Relaxed surfaces of AsS2 (C2)

Miller indices refer to the conventional cell with roughly a = 14.4 Å, b = 4.1 Å, c = 11.3 Å, beta = 122.7°. A slab's termination, or an adsorbate's site, needn't be the most stable one. Unless it was free, the lattice is the bulk crystal's, which may come from another functional.

A (001) slab (8 As and 16 S atoms), relaxed in r2SCAN+rVV10 with the first 12 atoms held:
24
Lattice="4.1135 0 0 -2.0567 7.1799 0 0 0 30.8817" pbc="T T F"
S -0.549 6.409 11.703
S 1.408 3.9 12.448
As 0.004 0.816 12.496
As 0.004 5.327 13.612
S 1.408 2.244 13.66
S 1.508 6.915 14.405
S 3.154 2.819 16.477
S 0.993 5.31 17.22
As 1.655 1.234 17.252
As -0.401 3.873 18.393
S 0.993 6.978 18.425
S 1.097 2.288 19.168
S 1.133 3.887 6.877
S -1.004 6.457 7.618
As -0.346 2.326 7.727
As 1.71 5.001 8.756
S 1.025 0.883 8.907
S -0.915 3.43 9.597
S 1.496 5.372 21.266
S -0.668 2.802 21.995
As 0.006 6.942 22.131
As 2.059 4.25 23.139
S 3.452 1.207 23.294
S -0.574 5.813 23.995

A (40-7) slab (28 As and 56 S atoms), relaxed in r2SCAN+rVV10 with the first 34 atoms held:
84
Lattice="4.1135 0 0 -2.0567 42.4928 0 0 0 24.1406" pbc="T T F"
As 3.712 2.285 10.163
S 1.097 4.049 10.181
S 1.408 13.239 10.29
S 0.993 23.98 10.352
As 2.061 32.031 10.358
S 0.993 0.475 10.566
S 1.408 11.215 10.628
As 0.004 34.916 10.559
S -0.549 15.815 10.749
S 1.097 20.405 10.737
As -0.401 22.17 10.755
As -0.401 26.739 11.774
S 1.097 28.504 11.793
S -0.549 33.093 11.78
S 1.408 37.693 11.901
S 3.05 5.941 11.964
As 0.004 13.992 11.97
As 2.061 16.878 12.171
S 0.993 24.929 12.177
S 1.408 35.67 12.24
S 3.154 2.367 12.348
As 1.655 4.131 12.366
S -0.549 40.27 12.361
As 1.655 8.701 13.386
S 3.154 10.465 13.404
S 1.508 15.055 13.391
S -0.649 19.655 13.512
S -1.063 30.396 13.575
As 0.004 38.447 13.581
S 3.05 6.891 13.788
As 2.061 41.332 13.782
S -0.649 17.631 13.851
S -0.96 26.821 13.959
As 1.655 28.585 13.978
S 1.575 4.119 6.328
S 1.668 14.446 6.269
S 1.164 40.106 6.917
S 3.486 6.754 7.098
As -0.137 38.16 7.108
S 2.909 17.437 7.227
S 3.037 4.725 7.445
As -0.727 26.099 7.42
As 2.405 28.35 7.384
S 1.496 9.383 7.525
S 1.214 36.583 7.615
As 1.419 15.746 7.809
As 1.692 20.298 8.565
S -0.961 22.084 8.559
S 1.531 26.632 8.621
S -0.728 31.355 8.55
As 2.102 7.573 8.745
S -0.979 42.145 8.687
As 0.026 10.447 8.943
S -0.417 29.369 8.931
S 3.092 18.499 8.981
S 1.501 33.838 9.141
As 1.727 40.298 9.066
S -0.903 38.559 9.228
S 3.579 8.65 10.187
S 1.522 22.22 13.954
S -0.903 34.804 14.912
S 1.501 39.525 14.999
As 1.727 33.065 15.075
S 1.64 1.501 15.21
S 1.035 12.371 15.159
As 2.083 20.423 15.198
As 0.045 23.298 15.395
S 3.588 4.238 15.52
S -0.979 31.218 15.454
S 1.096 8.787 15.581
As -0.365 10.572 15.576
S -0.728 42.008 15.59
As -0.637 15.125 16.331
S 1.214 36.78 16.525
S -0.56 21.487 16.615
As 1.329 4.771 16.721
S 0.98 26.145 16.695
As 0.348 2.52 16.756
S 0.853 13.434 16.913
S 1.429 24.117 17.043
As -0.137 35.203 17.032
S 1.164 33.257 17.224
S -0.482 26.751 17.813
S -0.389 16.424 17.872

A (40-7) slab (28 As and 56 S atoms), relaxed in r2SCAN+rVV10 with the first 34 atoms held:
84
Lattice="4.1135 0 0 -2.0567 42.4928 0 0 0 24.1406" pbc="T T F"
As 3.712 2.285 10.163
S 1.097 4.049 10.181
S 1.408 13.239 10.29
S 0.993 23.98 10.352
As 2.061 32.031 10.358
S 0.993 0.475 10.566
S 1.408 11.215 10.628
As 0.004 34.916 10.559
S -0.549 15.815 10.749
S 1.097 20.405 10.737
As -0.401 22.17 10.755
As -0.401 26.739 11.774
S 1.097 28.504 11.793
S -0.549 33.093 11.78
S 1.408 37.693 11.901
S 3.05 5.941 11.964
As 0.004 13.992 11.97
As 2.061 16.878 12.171
S 0.993 24.929 12.177
S 1.408 35.67 12.24
S 3.154 2.367 12.348
As 1.655 4.131 12.366
S -0.549 40.27 12.361
As 1.655 8.701 13.386
S 3.154 10.465 13.404
S 1.508 15.055 13.391
S -0.649 19.655 13.512
S -1.063 30.396 13.575
As 0.004 38.447 13.581
S 3.05 6.891 13.788
As 2.061 41.332 13.782
S -0.649 17.631 13.851
S -0.96 26.821 13.959
As 1.655 28.585 13.978
S 1.68 14.442 6.274
S 1.512 4.169 6.362
S 1.163 40.115 6.911
S 3.482 6.77 7.084
As -0.166 38.179 7.086
S 2.913 17.442 7.222
S 3.032 4.737 7.429
As -0.693 26.105 7.425
As 2.414 28.34 7.382
S 1.495 9.389 7.522
S 1.192 36.598 7.563
As 1.43 15.748 7.808
As 1.691 20.3 8.564
S -0.961 22.084 8.56
S 1.502 26.62 8.587
S -0.726 31.35 8.563
As 2.099 7.579 8.739
S -0.992 42.122 8.699
As 0.024 10.451 8.944
S -0.427 29.362 8.949
S 3.095 18.502 8.977
S 1.504 33.844 9.145
As 1.716 40.28 9.066
S -0.915 38.537 9.215
S 3.579 8.649 10.182
S 1.522 22.221 13.959
S -0.915 34.826 14.925
S 1.504 39.519 14.996
As 1.716 33.083 15.074
S 1.63 1.508 15.192
S 1.038 12.368 15.163
As 2.081 20.42 15.197
As 0.042 23.292 15.402
S -0.992 31.242 15.442
S 3.559 4.25 15.553
S 1.096 8.787 15.581
As -0.366 10.571 15.576
S -0.726 42.013 15.578
As -0.627 15.122 16.333
S -0.562 21.482 16.618
S 1.192 36.765 16.577
As 1.364 4.765 16.716
S 0.975 26.134 16.712
As 0.357 2.53 16.759
S 0.857 13.428 16.919
S 1.425 24.1 17.057
As -0.166 35.184 17.054
S 1.163 33.248 17.229
S -0.545 26.702 17.779
S -0.377 16.428 17.867

A (11-2) slab (16 As and 32 S atoms), relaxed in r2SCAN+rVV10 with the first 18 atoms held:
48
Lattice="7.4687 0 0 0.7031 11.3841 0 0 0 27.4138" pbc="T T F"
As 6.69 10.467 11.706
As 2.701 5.935 11.992
S 5.1 1.135 12.053
S 4.75 9.252 12.117
As 7.067 4.297 12.416
S 3.699 4.005 12.806
S 0.765 6.037 13.256
As 3.558 10.723 13.356
S 1.799 9.227 13.521
S 0.709 2.622 13.565
S 5.301 4.763 13.848
S 7.676 10.49 13.801
As 5.557 8.308 15.019
As 1.569 3.776 15.304
S 3.617 7.093 15.43
S 4.67 10.36 15.366
As 5.934 2.138 15.729
S 2.566 1.845 16.119
S 2.488 6.355 7.445
As 6.985 1.222 8.572
As 3.516 7.762 8.754
S 5.807 11.211 8.931
S 6.003 3.065 9.078
As 0.654 6.197 9.128
S 4.662 6.016 9.803
As 3.997 1.441 10.027
S 1.609 7.994 10.106
S 2.914 11.183 10.438
S 1.712 4.585 10.454
S 0.616 1.067 10.643
S 6.243 6.719 10.904
As 2.561 8.79 16.458
S 7.083 3.859 16.615
S 7.003 0.476 16.924
S 0.68 7.166 16.905
S 6.568 8.467 17.173
S 4.106 2.574 17.281
As 4.512 6.462 18.313
S 3.591 8.506 18.545
As 0.419 1.719 18.575
As 4.556 0.663 18.776
S 2.6 5.199 18.861
As 1.157 6.818 19.262
S 2.134 11.254 19.51
S 6.001 1.849 19.946
S 7.07 5.307 19.891
S 2.981 0.915 20.369
S 5.519 6.564 20.377

A (111) slab (16 As and 32 S atoms), relaxed in r2SCAN+rVV10 with the first 19 atoms held:
48
Lattice="7.4687 0 0 -2.6952 11.0828 0 0 0 28.6537" pbc="T T F"
As 4.854 9.784 12.029
As 4.417 0.294 12.53
As 1.998 6.019 12.817
S 1.066 0.59 12.936
S 1.139 3.95 13.081
S 0.062 7.198 13.286
S 2.914 9.615 13.301
S 5.529 1.935 13.745
S -0.037 10.862 13.945
As -1.105 5.675 14.474
S 4.598 7.166 14.69
S 2.995 5.895 14.908
As 6.416 0.716 15.432
As 3.284 2.308 15.932
As 0.866 8.034 16.219
S -0.067 2.604 16.338
S 0.006 5.964 16.484
S 4.476 0.547 16.704
S -1.071 9.213 16.688
S 4.709 9.382 7.465
As -1.706 7.994 8.784
As 2.886 9.547 9.137
As 3.01 4.24 9.565
S -0.578 9.77 9.778
S 1.946 2.367 9.929
S 1.107 5.51 10.085
S 3.844 7.761 10.133
S 6.609 0.072 10.496
S 0.988 9.097 10.912
As 0.114 3.706 11.002
S 4.125 4.055 11.603
S 5.668 5.404 11.651
S 4.341 3.911 17.228
S 1.447 1.787 17.469
As 5.408 7.446 17.65
S 3.511 9.049 18.169
S 1.939 7.72 18.34
As 5.237 2.573 18.814
As 1.882 3.618 19.049
As -0.133 9.696 19.616
S -1.035 7.634 19.746
S 6.217 4.367 19.863
S 3.32 2.337 20.142
S -2.011 10.903 20.282
As 3.992 9.284 20.532
S 0.328 3.325 20.659
S 2.46 10.807 21.193
S 0.901 9.554 21.661
